Relaxed crystal structures

CuInTeS (I212121), relaxed in r2SCANh:
{"group": "I2_12_12_1", "cell": {"a": 5.868, "b": 5.898, "c": 11.771}, "sites": [["Cu", "4c", 0, 0.25, 0.1508], ["In", "4c", 0, 0.25, 0.6341], ["Te", "4b", 0.25, 0.4589, 0], ["S", "4a", 0.2346, 0, 0.25]]}

AgCuInGaTe4 (I-4), relaxed in r2SCANh:
{"group": "I-4", "cell": {"a": 6.29, "c": 12.285}, "sites": [["Ag", "2a", 0, 0, 0], ["Cu", "2c", 0, 0.5, 0.25], ["In", "2d", 0, 0.5, 0.75], ["Ga", "2b", 0, 0, 0.5], ["Te", "8g", 0.2246, 0.2551, 0.3745]]}

BaSmCuS3 (Cmcm), relaxed in r2SCANh:
{"group": "Cmcm", "cell": {"a": 4.061, "b": 13.549, "c": 10.43}, "sites": [["Ba", "4c", 0, 0.2554, 0.25], ["Sm", "4a", 0, 0, 0], ["Cu", "4c", 0, 0.5314, 0.25], ["S", "4c", 0, 0.9327, 0.25], ["S", "8f", 0, 0.3672, 0.5689]]}

CuGePS (R3m), relaxed in r2SCANh:
{"group": "R3m", "cell": {"a": 3.741, "c": 18.461}, "sites": [["Cu", "3a", 0, 0, 0], ["Ge", "3a", 0, 0, 0.4927], ["P", "3a", 0, 0, 0.8794], ["S", "3a", 0, 0, 0.3739]]}

CuGePS (Pca21), relaxed in r2SCANh:
{"group": "Pca2_1", "cell": {"a": 6.469, "b": 7.487, "c": 6.176}, "sites": [["Cu", "4a", 0.0873, 0.6325, 0.005], ["Ge", "4a", 0.0761, 0.1271, -0.0212], ["P", "4a", 0.0804, 0.1366, 0.3613], ["S", "4a", 0.076, 0.6228, 0.3768]]}
